Relaxed structures: In0.875Ga0.125As/In0.5Al0.5As on In0.375Al0.625As(001)

Each layer is strained to the substrate's lattice, and an alloy is one quasirandom cell.

A superlattice of the two layers (Al12As48Ga3In33), relaxed in r2SCAN:
96
Lattice="8.235 0 0 0 8.235 0 0 0 36.5155" pbc="T T T"
Ga 4.13 4.13 0.797
In 8.226 4.134 0.763
In 4.127 8.214 0.767
In 8.223 8.212 0.753
As 2.148 4.127 2.254
As 6.09 4.116 2.27
As 2.053 8.229 2.335
As 6.181 0 2.35
In 2.073 2.081 3.904
In 6.165 2.079 3.901
In 2.072 6.157 3.896
In 6.163 6.155 3.894
As 4.131 2.059 5.516
As 8.224 2.066 5.496
As 4.12 6.176 5.489
As 8.232 6.167 5.469
In 4.143 4.134 7.086
In 8.209 4.133 7.083
In 4.141 8.218 7.089
In 8.209 8.217 7.088
As 2.066 0.002 8.645
As 2.059 4.116 8.622
As 6.176 4.212 8.721
As 6.163 8.136 8.743
In 2.083 2.073 10.216
In 6.16 2.069 10.217
In 2.079 6.163 10.213
Ga 6.161 6.159 10.218
As 4.212 6.092 11.744
As 8.142 6.178 11.665
As 0.005 2.052 11.76
As 4.121 2.145 11.838
Ga 4.138 4.137 13.259
In 8.223 4.14 13.292
In 4.135 8.213 13.297
In 8.219 8.208 13.305
As 2.177 4.134 14.74
As 6.064 4.12 14.766
As 6.174 0 14.902
As 2.062 8.228 14.874
In 2.104 2.103 16.412
In 6.136 2.102 16.42
In 2.103 6.14 16.411
In 6.134 6.136 16.417
As 0.001 6.06 17.947
As 8.229 2.174 17.968
As 4.128 2.061 18.091
As 4.117 6.177 18.073
Al 4.13 4.131 19.433
Al 8.219 4.13 19.425
Al 4.132 8.224 19.439
In 8.213 8.223 19.427
As 2.057 4.118 20.754
As 6.174 4.208 20.828
As 2.164 0.005 20.867
As 6.063 8.148 20.944
In 2.099 2.1 22.408
In 6.141 2.096 22.398
In 2.095 6.142 22.403
Al 6.143 6.142 22.363
As 8.119 6.173 23.8
As 0 2.057 23.933
As 4.242 6.062 23.917
As 4.123 2.166 24.05
Al 4.153 4.154 25.459
In 8.194 4.156 25.46
In 4.155 8.195 25.455
In 8.192 8.192 25.456
As 2.164 4.235 26.885
As 6.063 4.121 27.003
As 2.056 8.129 26.997
As 6.173 0.001 27.114
In 2.093 2.096 28.415
Al 6.143 2.091 28.42
Al 2.09 6.146 28.408
Al 6.146 6.148 28.414
As 8.233 6.065 29.727
As 8.125 2.163 29.844
As 4.12 6.176 29.835
As 4.232 2.058 29.952
Al 4.149 4.152 31.26
Al 8.198 4.154 31.258
Al 4.151 8.199 31.27
In 8.193 8.195 31.272
As 2.058 4.125 32.55
As 6.171 4.24 32.681
As 2.167 8.233 32.675
As 6.054 8.118 32.806
In 2.101 2.105 34.201
In 6.138 2.1 34.209
In 2.097 6.135 34.216
Al 6.138 6.136 34.249
As 8.144 6.169 35.645
As 0.006 2.059 35.722
As 4.206 6.057 35.78
As 4.116 2.169 35.854
